Relaxed surfaces of Ga2Ni6InCu3 (P-3m1)

Miller indices refer to the conventional cell with roughly a = 5.1 Å, c = 12.9 Å. A slab's termination, or an adsorbate's site, needn't be the most stable one. Unless it was free, the lattice is the bulk crystal's, which may come from another functional.

A (0001) slab with H added as an adsorbate (Cu18Ga12HIn6Ni36, net moment 7.5 μB), relaxed in r2SCAN with the first 36 atoms held:
73
Lattice="0 8.8991 0 -7.7069 4.4496 0 0 0 24.5919" pbc="T T F"
In -5.138 2.966 5.538
In 0 2.966 5.538
In -2.569 7.416 5.538
Cu -1.286 0.742 6.031
Cu -2.569 2.965 6.031
Cu -6.421 5.192 6.031
Cu -3.855 5.192 6.031
Cu -1.283 5.192 6.031
Cu -5.138 7.414 6.031
Cu 0 7.414 6.031
Cu -6.424 9.641 6.031
Cu -3.852 9.641 6.031
Ni -3.871 2.235 8.021
Ni -1.267 2.235 8.021
Ni -5.138 4.43 8.021
Ni 0 4.43 8.021
Ni -6.44 6.684 8.021
Ni -3.836 6.684 8.021
Ni -1.302 6.684 8.021
Ni -2.569 8.879 8.021
Ni -6.405 11.134 8.021
Ga 0 0 8.118
Ga -2.569 4.45 8.118
Ga -5.138 8.899 8.118
Ga -2.569 1.483 9.999
Ga -5.138 5.933 9.999
Ga 0 5.933 9.999
Ni 0 1.501 10.058
Ni -6.407 3.699 10.058
Ni -3.869 3.699 10.058
Ni -1.269 3.699 10.058
Ni -2.569 5.95 10.058
Ni -6.438 8.149 10.058
Ni -3.838 8.149 10.058
Ni -1.3 8.149 10.058
Ni -5.138 10.4 10.058
Ni -1.299 0.756 12.038
Ni -2.569 2.947 12.03
Ni -6.403 5.196 12.039
Ni -3.869 5.2 12.03
Ni -1.268 5.201 12.03
Ni -5.133 7.396 12.039
Ni -0.005 7.397 12.039
Ni -6.442 9.646 12.038
Ni -3.839 9.655 12.039
Ga -5.137 2.967 12.089
Ga 0 2.967 12.091
Ga -2.569 7.415 12.089
Ga 0 0 13.971
Ga -2.568 4.449 13.958
Ga -5.138 8.899 13.971
Ni -3.833 2.228 14.08
Ni -1.304 2.228 14.08
Ni -5.123 4.465 14.08
Ni -0.013 4.465 14.08
Ni -6.407 6.666 14.065
Ni -3.859 6.654 14.08
Ni -1.277 6.655 14.08
Ni -2.569 8.916 14.063
Ni -6.437 11.116 14.063
Cu -0.018 1.488 16.058
Cu -6.408 3.721 16.056
Cu -3.844 3.712 16.109
Cu -1.294 3.713 16.107
Cu -2.568 5.923 16.109
Cu -3.858 8.138 16.056
Cu -1.28 8.14 16.057
Cu -6.436 8.17 16.058
Cu -5.12 10.387 16.057
In -5.177 5.955 16.502
In -2.569 10.336 16.502
In -7.667 10.406 16.502
H -2.569 4.45 17.029
